Relaxed crystal structures

Ta3Ga2 (P4/mbm), relaxed in r2SCAN+rVV10:
{"group": "P4/mbm", "cell": {"a": 6.837, "c": 3.484}, "sites": [["Ta", "2a", 0, 0, 0], ["Ta", "4h", 0.1753, 0.6753, 0.5], ["Ga", "4g", 0.3744, 0.8744, 0]]}

BaPtGa3 (I4mm), relaxed in r2SCAN+rVV10:
{"group": "I4mm", "cell": {"a": 4.495, "c": 10.639}, "sites": [["Ba", "2a", 0, 0, 0], ["Pt", "2a", 0, 0, 0.6341], ["Ga", "2a", 0, 0, 0.3934], ["Ga", "4b", 0, 0.5, 0.2489]]}

Nb3Ga2 (P4/mbm), relaxed in r2SCAN+rVV10:
{"group": "P4/mbm", "cell": {"a": 6.891, "c": 3.497}, "sites": [["Nb", "2a", 0, 0, 0], ["Nb", "4h", 0.1755, 0.6755, 0.5], ["Ga", "4g", 0.3746, 0.8746, 0]]}

Ga2TaN2 (P63/mmc), relaxed in r2SCAN+rVV10:
{"group": "P6_3/mmc", "cell": {"a": 2.997, "c": 18.585}, "sites": [["Ta", "2b", 0, 0, 0.25], ["N", "4f", "1/3", "2/3", 0.1849], ["Ga", "4f", "1/3", "2/3", 0.0812]]}

Ga2AlO2 (P-3m1), relaxed in r2SCAN+rVV10:
{"group": "P-3m1", "cell": {"a": 2.832, "c": 8.676}, "sites": [["Al", "1a", 0, 0, 0], ["O", "2d", "1/3", "2/3", 0.112], ["Ga", "2d", "1/3", "2/3", 0.3473]]}

Ga3TaSi2N4 (P-6m2), relaxed in r2SCAN+rVV10:
{"group": "P-6m2", "cell": {"a": 2.926, "c": 17.844}, "sites": [["Ta", "1a", 0, 0, 0], ["N", "2h", "1/3", "2/3", 0.0711], ["Si", "2h", "1/3", "2/3", 0.1663], ["N", "2i", "2/3", "1/3", 0.1969], ["Ga", "2i", "2/3", "1/3", 0.3581], ["Ga", "1b", 0, 0, 0.5]]}

TlGa2S2 (P-6m2), relaxed in r2SCAN+rVV10:
{"group": "P-6m2", "cell": {"a": 3.553, "c": 10.566}, "sites": [["Tl", "1a", 0, 0, 0], ["Ga", "2g", 0, 0, 0.3851], ["S", "2h", "1/3", "2/3", 0.2792]]}

GaSi2N2 (P-3m1), relaxed in r2SCAN+rVV10:
{"group": "P-3m1", "cell": {"a": 2.872, "c": 19.315}, "sites": [["Ga", "2d", "1/3", "2/3", 0.0643], ["N", "2d", "1/3", "2/3", 0.2421], ["Si", "2d", "2/3", "1/3", 0.2707], ["Si", "2d", "2/3", "1/3", 0.3959], ["N", "2d", "1/3", "2/3", 0.424]]}

SiN (P63/mmc), relaxed in r2SCAN+rVV10:
{"group": "P6_3/mmc", "cell": {"a": 2.885, "c": 12.841}, "sites": [["Si", "4f", "2/3", "1/3", 0.1558], ["N", "4f", "1/3", "2/3", 0.1139]]}

Y2GaS2 (P4/nmm), relaxed in r2SCAN+rVV10:
{"group": "P4/nmm", "origin": 2, "cell": {"a": 3.807, "c": 14.842}, "sites": [["Ga", "2a", 0.75, 0.25, 0], ["Y", "2c", 0.25, 0.25, 0.1728], ["S", "2c", 0.25, 0.25, 0.4011], ["Y", "2c", 0.25, 0.25, 0.5922], ["S", "2c", 0.25, 0.25, 0.7746]]}

GaTh2N2 (P4/nmm), relaxed in r2SCAN+rVV10:
{"group": "P4/nmm", "origin": 2, "cell": {"a": 3.58, "c": 14.028}, "sites": [["Ga", "2a", 0.75, 0.25, 0], ["Th", "2c", 0.25, 0.25, 0.2076], ["N", "2c", 0.25, 0.25, 0.3919], ["Th", "2c", 0.25, 0.25, 0.5944], ["N", "2c", 0.25, 0.25, 0.7606]]}

GaSi2N2 (P-3m1), relaxed in PBEsol:
{"group": "P-3m1", "cell": {"a": 2.874, "c": 19.608}, "sites": [["Ga", "2d", "1/3", "2/3", 0.0634], ["N", "2d", "1/3", "2/3", 0.2374], ["Si", "2d", "2/3", "1/3", 0.2668], ["Si", "2d", "2/3", "1/3", 0.39], ["N", "2d", "1/3", "2/3", 0.4185]]}
